Relaxed structures from a DFT study of Hf(NEtMe)4 adsorbed on Ru(0001), with a full layer of H in fcc hollows

They can include metastable forms and reference structures, such as a clean host or a free molecule. Learned potentials proposed many of the starting structures, and made any amorphous part.

A slab (C12H57HfN4Ru100), relaxed in rev-vdW-DF2 with the first 50 atoms held:
174
Lattice="13.5565 0 0 -6.7782 11.7403 0 0 0 31.1643" pbc="T T F"
Ru 0 1.565 5.027
Ru 2.711 1.565 5.027
Ru 5.423 1.565 5.027
Ru 8.134 1.565 5.027
Ru 10.845 1.565 5.027
Ru -1.356 3.914 5.027
Ru 1.356 3.914 5.027
Ru 4.066 3.914 5.027
Ru 6.778 3.914 5.027
Ru 9.49 3.914 5.027
Ru -2.711 6.262 5.027
Ru 0 6.262 5.027
Ru 2.711 6.262 5.027
Ru 5.423 6.262 5.027
Ru 8.134 6.262 5.027
Ru -4.066 8.609 5.027
Ru -1.356 8.609 5.027
Ru 1.356 8.609 5.027
Ru 4.066 8.609 5.027
Ru 6.778 8.609 5.027
Ru -5.423 10.958 5.027
Ru -2.711 10.958 5.027
Ru 0 10.958 5.027
Ru 2.711 10.958 5.027
Ru 5.423 10.958 5.027
Ru 1.356 0.783 7.164
Ru 4.066 0.783 7.164
Ru 6.778 0.783 7.164
Ru 9.49 0.783 7.164
Ru 12.2 0.783 7.164
Ru 0 3.131 7.164
Ru 2.711 3.131 7.164
Ru 5.423 3.131 7.164
Ru 8.134 3.131 7.164
Ru 10.845 3.131 7.164
Ru -1.356 5.479 7.164
Ru 1.356 5.479 7.164
Ru 4.066 5.479 7.164
Ru 6.778 5.479 7.164
Ru 9.49 5.479 7.164
Ru -2.711 7.827 7.164
Ru 0 7.827 7.164
Ru 2.711 7.827 7.164
Ru 5.423 7.827 7.164
Ru 8.134 7.827 7.164
Ru -4.066 10.175 7.164
Ru -1.356 10.175 7.164
Ru 1.356 10.175 7.164
Ru 4.066 10.175 7.164
Ru 6.778 10.175 7.164
Ru 0.004 1.563 9.283
Ru 2.714 1.563 9.281
Ru 5.425 1.563 9.283
Ru 8.136 1.565 9.282
Ru 10.849 1.564 9.283
Ru -1.353 3.912 9.285
Ru 1.359 3.911 9.285
Ru 4.069 3.912 9.284
Ru 6.781 3.912 9.284
Ru 9.493 3.912 9.285
Ru -2.708 6.26 9.284
Ru 0.004 6.259 9.285
Ru 2.714 6.26 9.287
Ru 5.425 6.259 9.284
Ru 8.137 6.26 9.283
Ru -4.064 8.608 9.285
Ru -1.353 8.607 9.284
Ru 1.358 8.607 9.282
Ru 4.07 8.608 9.282
Ru 6.782 8.608 9.283
Ru -5.42 10.956 9.285
Ru -2.708 10.956 9.284
Ru 0.003 10.955 9.283
Ru 2.714 10.955 9.282
Ru 5.426 10.955 9.283
Ru 1.356 0.782 11.406
Ru 4.068 0.781 11.405
Ru 6.778 0.782 11.402
Ru 9.492 0.784 11.403
Ru 12.203 0.784 11.402
Ru 0.001 3.128 11.408
Ru 2.713 3.125 11.404
Ru 5.424 3.128 11.406
Ru 8.136 3.129 11.406
Ru 10.846 3.129 11.407
Ru -1.355 5.477 11.406
Ru 1.353 5.478 11.41
Ru 4.072 5.478 11.407
Ru 6.78 5.478 11.406
Ru 9.491 5.478 11.406
Ru -2.71 7.826 11.407
Ru 0.001 7.827 11.405
Ru 2.713 7.827 11.41
Ru 5.423 7.827 11.405
Ru 8.134 7.826 11.407
Ru -4.066 10.173 11.407
Ru -1.356 10.174 11.406
Ru 1.359 10.173 11.402
Ru 4.067 10.172 11.4
Ru 6.78 10.173 11.405
H 0.004 0 12.446
H 2.711 0 12.449
H 8.14 0 12.434
H 10.836 0.004 12.432
H 6.777 2.348 12.449
H -0.014 4.688 12.449
H 2.713 4.674 12.427
H 5.437 4.686 12.446
H 8.134 4.697 12.449
H -4.067 7.045 12.45
H -1.355 7.043 12.448
H 1.362 7.064 12.443
H 4.062 7.068 12.443
H -0.004 9.392 12.444
H 2.716 9.393 12.45
H 5.417 9.39 12.445
H -1.355 11.739 12.45
H -1.355 2.346 12.452
H 9.489 2.343 12.452
H 1.357 2.352 12.452
H 4.066 2.352 12.451
H -2.712 4.697 12.45
H 6.773 7.043 12.452
H -5.422 9.392 12.45
H -2.71 9.392 12.452
H 3.957 5.593 14.15
H 1.533 5.56 14.163
H 5.345 11.16 14.425
H 1.642 10.214 14.52
H 7.361 0.699 14.587
H 6.444 9.018 14.718
H 0.168 7.603 14.753
H 3.66 11.306 14.922
H -0.048 10.053 15.007
C 3.89 5.912 15.213
C 1.508 5.953 15.209
H -0.645 6.076 15.161
C 4.665 11.042 15.293
H 4.818 6.461 15.439
C 0.212 6.72 15.409
C 0.939 10.435 15.351
C 7.629 0.211 15.537
N 2.711 6.721 15.455
C 6.011 9.073 15.737
N 4.669 9.643 15.722
H 1.512 5.039 15.847
H 3.884 4.983 15.821
H 8.592 0.624 15.878
H 11.854 1.32 15.986
H 6.004 8.053 16.154
H 6.86 0.48 16.274
C 11.846 0.293 16.386
H 0.092 7.061 16.449
Hf 3.055 8.571 16.381
H 6.707 9.663 16.363
N 1.372 9.7 16.537
H 12.852 0.081 16.776
H 11.135 0.253 17.226
H -0.578 9.477 17.341
C 0.442 9.789 17.648
H 0.363 10.813 18.056
H 3.658 5.226 18.2
H 1.763 6.863 18.305
N 3.518 8.006 18.285
H 0.766 9.136 18.471
H 5.147 9.292 18.615
C 2.663 7.015 18.93
C 4.601 8.486 19.125
C 3.324 5.652 19.157
H 5.331 7.693 19.377
H 2.611 4.952 19.618
H 4.195 5.729 19.822
H 2.298 7.415 19.901
H 4.214 8.891 20.082

A slab (C12H57HfN4Ru100), relaxed in vdW-DF2 with the first 50 atoms held:
174
Lattice="13.9732 0 0 -6.9866 12.1011 0 0 0 32.1222" pbc="T T F"
Ru 0 1.613 5.181
Ru 2.795 1.613 5.181
Ru 5.589 1.613 5.181
Ru 8.384 1.613 5.181
Ru 11.178 1.613 5.181
Ru -1.398 4.034 5.181
Ru 1.398 4.034 5.181
Ru 4.191 4.034 5.181
Ru 6.986 4.034 5.181
Ru 9.782 4.034 5.181
Ru -2.795 6.455 5.181
Ru 0 6.455 5.181
Ru 2.795 6.455 5.181
Ru 5.589 6.455 5.181
Ru 8.384 6.455 5.181
Ru -4.191 8.874 5.181
Ru -1.398 8.874 5.181
Ru 1.398 8.874 5.181
Ru 4.191 8.874 5.181
Ru 6.986 8.874 5.181
Ru -5.589 11.295 5.181
Ru -2.795 11.295 5.181
Ru 0 11.295 5.181
Ru 2.795 11.295 5.181
Ru 5.589 11.295 5.181
Ru 1.398 0.807 7.384
Ru 4.191 0.807 7.384
Ru 6.986 0.807 7.384
Ru 9.782 0.807 7.384
Ru 12.575 0.807 7.384
Ru 0 3.227 7.384
Ru 2.795 3.227 7.384
Ru 5.589 3.227 7.384
Ru 8.384 3.227 7.384
Ru 11.178 3.227 7.384
Ru -1.398 5.647 7.384
Ru 1.398 5.647 7.384
Ru 4.191 5.647 7.384
Ru 6.986 5.647 7.384
Ru 9.782 5.647 7.384
Ru -2.795 8.068 7.384
Ru 0 8.068 7.384
Ru 2.795 8.068 7.384
Ru 5.589 8.068 7.384
Ru 8.384 8.068 7.384
Ru -4.191 10.487 7.384
Ru -1.398 10.487 7.384
Ru 1.398 10.487 7.384
Ru 4.191 10.487 7.384
Ru 6.986 10.487 7.384
Ru 0.003 1.612 9.568
Ru 2.797 1.611 9.568
Ru 5.591 1.612 9.569
Ru 8.386 1.613 9.567
Ru 11.182 1.613 9.569
Ru -1.395 4.032 9.57
Ru 1.4 4.031 9.569
Ru 4.194 4.032 9.57
Ru 6.989 4.032 9.57
Ru 9.784 4.032 9.57
Ru -2.792 6.453 9.569
Ru 0.003 6.452 9.569
Ru 2.797 6.453 9.571
Ru 5.591 6.452 9.569
Ru 8.386 6.453 9.57
Ru -4.189 8.872 9.571
Ru -1.395 8.873 9.569
Ru 1.4 8.872 9.568
Ru 4.195 8.872 9.568
Ru 6.99 8.872 9.569
Ru -5.587 11.293 9.57
Ru -2.792 11.293 9.57
Ru 0.002 11.293 9.568
Ru 2.797 11.293 9.567
Ru 5.593 11.293 9.568
Ru 4.19 10.485 11.749
Ru 1.396 0.806 11.757
Ru 4.192 0.806 11.757
Ru 6.985 0.807 11.753
Ru 9.782 0.808 11.754
Ru 12.577 0.808 11.753
Ru 0 3.225 11.758
Ru 2.795 3.223 11.755
Ru 5.589 3.226 11.758
Ru 8.384 3.226 11.757
Ru 11.178 3.226 11.758
Ru -1.398 5.647 11.757
Ru 1.393 5.647 11.755
Ru 4.195 5.647 11.754
Ru 6.986 5.647 11.758
Ru 9.781 5.647 11.757
Ru -2.794 8.067 11.758
Ru 0 8.067 11.755
Ru 2.795 8.069 11.76
Ru 5.588 8.067 11.757
Ru 8.383 8.067 11.758
Ru -4.192 10.487 11.758
Ru -1.399 10.488 11.757
Ru 1.399 10.486 11.752
Ru 6.988 10.487 11.755
H 2.793 0.001 12.778
H 5.589 -0.001 12.78
H 8.387 0 12.767
H 11.172 0.008 12.763
H 13.971 0 12.779
H 1.396 2.424 12.782
H 4.19 2.423 12.781
H 6.984 2.421 12.779
H 9.779 2.417 12.782
H 12.575 2.419 12.782
H -2.796 4.842 12.78
H -0.011 4.836 12.777
H 2.793 4.83 12.759
H 5.594 4.836 12.779
H 8.382 4.842 12.778
H -4.194 7.262 12.78
H -1.397 7.261 12.779
H 1.4 7.273 12.774
H 4.189 7.273 12.776
H 6.981 7.262 12.783
H -2.795 9.681 12.781
H -0.004 9.681 12.774
H 2.794 9.683 12.781
H 5.589 9.677 12.773
H 8.381 9.682 12.781
H 1.442 5.745 14.761
H 3.866 5.784 14.761
H 5.309 11.239 14.893
H 1.521 10.459 15.026
H 7.488 0.611 15.068
H 0.047 7.783 15.297
H 6.396 9.115 15.358
H 3.632 11.438 15.36
H -0.162 10.343 15.515
H -0.765 6.265 15.695
C 1.389 6.134 15.791
C 3.801 6.079 15.818
C 0.827 10.703 15.844
C 4.626 11.202 15.752
C 7.763 0.136 16.013
C 0.078 6.912 15.956
H 4.721 6.617 16.061
N 2.609 6.907 16.075
H 8.736 0.525 16.325
H 12.027 1.173 16.281
N 4.614 9.828 16.306
H 1.368 5.24 16.44
H 3.784 5.154 16.415
C 5.969 9.241 16.364
C 12.016 0.192 16.768
H 7.022 0.429 16.76
H 5.944 8.258 16.843
H 6.661 9.862 16.948
H -0.066 7.255 16.984
Hf 2.952 8.787 16.993
N 1.25 9.961 17.052
H 13.012 0.011 17.177
H 11.304 0.226 17.597
H -0.721 9.746 17.829
C 0.283 10.054 18.158
H 0.202 11.072 18.558
H 3.759 5.479 18.887
H 1.731 6.945 19.033
N 3.371 8.259 18.96
H 0.589 9.404 18.979
H 4.866 9.713 19.299
C 2.617 7.181 19.634
C 3.42 5.877 19.846
C 4.39 8.883 19.822
H 5.178 8.178 20.12
H 2.794 5.123 20.331
H 4.294 6.042 20.479
H 2.249 7.545 20.606
H 3.936 9.278 20.743

A slab (C12H57HfN4Ru100), relaxed in rev-vdW-DF2 with the first 50 atoms held:
174
Lattice="13.5565 0 0 -6.7782 11.7403 0 0 0 31.1643" pbc="T T F"
Ru 0 1.565 5.027
Ru 2.711 1.565 5.027
Ru 5.423 1.565 5.027
Ru 8.134 1.565 5.027
Ru 10.845 1.565 5.027
Ru -1.356 3.914 5.027
Ru 1.356 3.914 5.027
Ru 4.066 3.914 5.027
Ru 6.778 3.914 5.027
Ru 9.49 3.914 5.027
Ru -2.711 6.262 5.027
Ru 0 6.262 5.027
Ru 2.711 6.262 5.027
Ru 5.423 6.262 5.027
Ru 8.134 6.262 5.027
Ru -4.066 8.609 5.027
Ru -1.356 8.609 5.027
Ru 1.356 8.609 5.027
Ru 4.066 8.609 5.027
Ru 6.778 8.609 5.027
Ru -5.423 10.958 5.027
Ru -2.711 10.958 5.027
Ru 0 10.958 5.027
Ru 2.711 10.958 5.027
Ru 5.423 10.958 5.027
Ru 1.356 0.783 7.164
Ru 4.066 0.783 7.164
Ru 6.778 0.783 7.164
Ru 9.49 0.783 7.164
Ru 12.2 0.783 7.164
Ru 0 3.131 7.164
Ru 2.711 3.131 7.164
Ru 5.423 3.131 7.164
Ru 8.134 3.131 7.164
Ru 10.845 3.131 7.164
Ru -1.356 5.479 7.164
Ru 1.356 5.479 7.164
Ru 4.066 5.479 7.164
Ru 6.778 5.479 7.164
Ru 9.49 5.479 7.164
Ru -2.711 7.827 7.164
Ru 0 7.827 7.164
Ru 2.711 7.827 7.164
Ru 5.423 7.827 7.164
Ru 8.134 7.827 7.164
Ru -4.066 10.175 7.164
Ru -1.356 10.175 7.164
Ru 1.356 10.175 7.164
Ru 4.066 10.175 7.164
Ru 6.778 10.175 7.164
Ru 0.001 1.564 9.285
Ru 2.713 1.563 9.287
Ru 5.426 1.563 9.286
Ru 8.137 1.564 9.28
Ru 10.848 1.566 9.277
Ru -1.353 3.912 9.285
Ru 1.359 3.912 9.286
Ru 4.069 3.913 9.285
Ru 6.782 3.911 9.286
Ru 9.493 3.912 9.283
Ru -2.708 6.26 9.284
Ru 0.002 6.261 9.284
Ru 2.715 6.261 9.286
Ru 5.424 6.261 9.285
Ru 8.137 6.261 9.285
Ru -4.065 8.609 9.286
Ru -1.352 8.608 9.287
Ru 1.358 8.606 9.284
Ru 4.069 8.609 9.288
Ru 6.782 8.606 9.285
Ru -5.418 10.955 9.283
Ru -2.708 10.955 9.287
Ru 0.002 10.956 9.283
Ru 2.713 10.955 9.278
Ru 5.427 10.956 9.28
Ru 1.359 0.784 11.403
Ru 4.068 0.781 11.409
Ru 6.773 0.787 11.4
Ru 9.519 0.767 11.382
Ru 12.177 0.769 11.384
Ru 0.006 3.13 11.403
Ru 2.713 3.13 11.407
Ru 5.423 3.131 11.407
Ru 8.127 3.13 11.398
Ru 10.85 3.109 11.414
Ru -1.356 5.48 11.404
Ru 1.358 5.48 11.406
Ru 4.068 5.48 11.407
Ru 6.778 5.48 11.407
Ru 9.492 5.481 11.404
Ru -2.71 7.826 11.41
Ru 0.001 7.827 11.408
Ru 2.715 7.822 11.409
Ru 5.421 7.823 11.408
Ru 8.135 7.826 11.408
Ru -4.066 10.175 11.408
Ru -1.354 10.175 11.408
Ru 1.374 10.181 11.406
Ru 4.068 10.202 11.38
Ru 6.764 10.182 11.407
H 1.357 2.344 12.446
H 9.504 2.313 12.441
H 0.001 4.699 12.436
H 8.134 4.699 12.436
H 10.844 4.684 12.442
H 0.008 9.398 12.446
H 2.718 9.407 12.444
H 5.422 9.409 12.44
H 8.126 9.396 12.445
H 1.39 11.738 12.423
H 6.753 11.73 12.438
H 2.707 0 12.454
H 5.427 -0.001 12.454
H 4.067 2.35 12.454
H 12.188 2.334 12.455
H 6.78 2.353 12.45
H 2.707 4.696 12.452
H 5.425 4.696 12.453
H -4.064 7.043 12.455
H -1.358 7.048 12.452
H 1.356 7.045 12.455
H 6.778 7.045 12.454
H 4.066 7.051 12.458
H -2.711 9.389 12.452
H 10.106 0.551 13.956
H 9.344 3.529 14.349
H -0.24 1.19 14.449
H 7.589 1.24 14.368
H 0.474 3.54 14.433
H -1.094 5.327 14.514
H 1.843 10.657 14.548
H 4.056 10.063 14.621
H 5.327 11.299 14.608
N 10.143 0.316 14.978
H 7.713 3.73 14.993
H 8.889 5.084 15.061
C 4.402 10.99 15.105
H 1.344 1.327 15.205
C 8.769 3.99 15.183
C 7.657 0.691 15.319
C 0.285 1.596 15.328
C 2.029 11.444 15.301
H 6.712 0.142 15.441
C 0.116 3.104 15.386
C -1.381 4.974 15.521
N -1.267 3.519 15.619
H -2.408 5.307 15.721
H 7.747 1.419 16.139
Hf 10.783 2.273 16.133
H -0.077 1.094 16.244
H 0.761 3.534 16.181
H 4.596 10.794 16.17
H -0.71 5.467 16.252
H 2.137 10.94 16.275
N 9.263 3.525 16.476
H 6.573 3.994 17.048
H 8.722 5.29 17.463
C 8.674 4.193 17.626
H 9.488 0.587 17.877
C 7.225 3.791 17.909
N 11.303 1.631 17.971
H 7.155 2.718 18.146
H -0.35 2.479 18.215
H 9.301 3.977 18.505
C 10.333 0.721 18.583
H 4.01 11.455 18.707
C -1.066 1.863 18.775
H 6.832 4.357 18.767
H 12.987 0.909 19.042
H -1.293 2.393 19.716
H 9.294 2.171 19.836
C 9.758 1.179 19.925
H 8.992 0.469 20.268
H 10.535 1.23 20.701

A slab (C12H57HfN4Ru100), relaxed in vdW-DF2 with the first 50 atoms held:
174
Lattice="13.9732 0 0 -6.9866 12.1011 0 0 0 32.1222" pbc="T T F"
Ru 0 1.613 5.181
Ru 2.795 1.613 5.181
Ru 5.589 1.613 5.181
Ru 8.384 1.613 5.181
Ru 11.178 1.613 5.181
Ru -1.398 4.034 5.181
Ru 1.398 4.034 5.181
Ru 4.191 4.034 5.181
Ru 6.986 4.034 5.181
Ru 9.782 4.034 5.181
Ru -2.795 6.455 5.181
Ru 0 6.455 5.181
Ru 2.795 6.455 5.181
Ru 5.589 6.455 5.181
Ru 8.384 6.455 5.181
Ru -4.191 8.874 5.181
Ru -1.398 8.874 5.181
Ru 1.398 8.874 5.181
Ru 4.191 8.874 5.181
Ru 6.986 8.874 5.181
Ru -5.589 11.295 5.181
Ru -2.795 11.295 5.181
Ru 0 11.295 5.181
Ru 2.795 11.295 5.181
Ru 5.589 11.295 5.181
Ru 1.398 0.807 7.384
Ru 4.191 0.807 7.384
Ru 6.986 0.807 7.384
Ru 9.782 0.807 7.384
Ru 12.575 0.807 7.384
Ru 0 3.227 7.384
Ru 2.795 3.227 7.384
Ru 5.589 3.227 7.384
Ru 8.384 3.227 7.384
Ru 11.178 3.227 7.384
Ru -1.398 5.647 7.384
Ru 1.398 5.647 7.384
Ru 4.191 5.647 7.384
Ru 6.986 5.647 7.384
Ru 9.782 5.647 7.384
Ru -2.795 8.068 7.384
Ru 0 8.068 7.384
Ru 2.795 8.068 7.384
Ru 5.589 8.068 7.384
Ru 8.384 8.068 7.384
Ru -4.191 10.487 7.384
Ru -1.398 10.487 7.384
Ru 1.398 10.487 7.384
Ru 4.191 10.487 7.384
Ru 6.986 10.487 7.384
Ru 0.002 1.612 9.57
Ru 2.796 1.612 9.573
Ru 5.592 1.612 9.572
Ru 8.387 1.612 9.565
Ru 11.181 1.615 9.56
Ru -1.395 4.033 9.569
Ru 1.4 4.032 9.572
Ru 4.194 4.033 9.572
Ru 6.99 4.032 9.572
Ru 9.784 4.032 9.568
Ru -2.792 6.453 9.569
Ru 0.002 6.454 9.57
Ru 2.798 6.454 9.572
Ru 5.59 6.454 9.572
Ru 8.387 6.454 9.57
Ru -4.191 8.874 9.572
Ru -1.394 8.873 9.573
Ru 1.4 8.871 9.57
Ru 4.194 8.873 9.574
Ru 6.989 8.871 9.571
Ru -5.585 11.293 9.569
Ru -2.792 11.292 9.572
Ru 0.002 11.293 9.569
Ru 2.795 11.292 9.561
Ru 5.595 11.292 9.564
Ru 9.819 0.788 11.728
Ru 12.541 0.788 11.727
Ru 8.374 3.229 11.748
Ru 4.192 10.526 11.726
Ru 1.402 0.809 11.756
Ru 4.192 0.806 11.761
Ru 6.977 0.812 11.751
Ru 0.007 3.229 11.752
Ru 2.793 3.226 11.759
Ru 5.591 3.226 11.76
Ru 11.181 3.202 11.764
Ru -1.399 5.649 11.753
Ru 1.399 5.649 11.757
Ru 4.192 5.651 11.759
Ru 6.985 5.65 11.758
Ru 9.783 5.651 11.753
Ru -2.795 8.067 11.762
Ru 0.001 8.068 11.759
Ru 2.796 8.061 11.761
Ru 5.588 8.062 11.76
Ru 8.383 8.068 11.76
Ru -4.193 10.489 11.759
Ru -1.396 10.489 11.76
Ru 1.418 10.495 11.758
Ru 6.969 10.498 11.76
H 2.788 0 12.788
H 5.594 -0.001 12.789
H 8.42 0 12.756
H 1.393 2.419 12.784
H 4.191 2.424 12.784
H 6.99 2.423 12.787
H 9.798 2.387 12.779
H 12.562 2.403 12.78
H -0.002 4.841 12.771
H 2.791 4.841 12.783
H 5.59 4.84 12.783
H 8.383 4.844 12.769
H 11.174 4.826 12.771
H -4.189 7.26 12.787
H -1.401 7.265 12.784
H 1.395 7.263 12.788
H 4.19 7.269 12.791
H 6.986 7.264 12.788
H -2.795 9.678 12.783
H 0.01 9.689 12.776
H 2.802 9.703 12.776
H 5.581 9.704 12.772
H 8.373 9.686 12.775
H 6.955 12.098 12.772
H 10.332 0.75 14.487
H 9.503 3.788 14.831
H 7.793 1.29 14.859
H -1.21 5.468 14.942
H -0.188 1.365 14.964
H 0.406 3.751 14.984
H 4.195 10.641 15.03
H 1.944 11.117 15.115
H 5.412 11.917 15.083
N 10.406 0.495 15.488
H 7.889 3.944 15.505
H 9.032 5.308 15.59
C 4.509 11.544 15.557
C 8.937 4.217 15.669
C 7.872 0.769 15.814
H 1.351 1.582 15.775
C 2.09 11.926 15.836
H 6.961 0.179 15.935
C 0.281 1.789 15.853
C 0.043 3.302 15.916
C -1.517 5.16 15.947
N -1.379 3.689 16.112
H -2.547 5.477 16.104
H 7.915 1.508 16.615
H 4.707 11.307 16.604
H -0.087 1.268 16.745
Hf 11.046 2.474 16.688
H 0.642 3.742 16.73
H -0.881 5.686 16.672
H 2.217 11.473 16.823
N 9.463 3.717 16.964
H 6.736 4.011 17.595
H 8.813 5.431 17.996
C 8.835 4.341 18.143
C 7.404 3.842 18.441
H 9.688 0.792 18.547
N 11.543 1.79 18.555
H 7.405 2.773 18.668
H -0.471 2.548 18.758
H 9.473 4.152 19.01
C 10.546 0.917 19.223
C 12.779 1.973 19.336
H 6.994 4.374 19.303
H 3.989 12.013 19.365
H 13.231 1.004 19.592
H -1.376 2.514 20.271
H 9.588 2.433 20.472
C 10.016 1.434 20.577
H 9.238 0.764 20.949
H 10.806 1.475 21.328
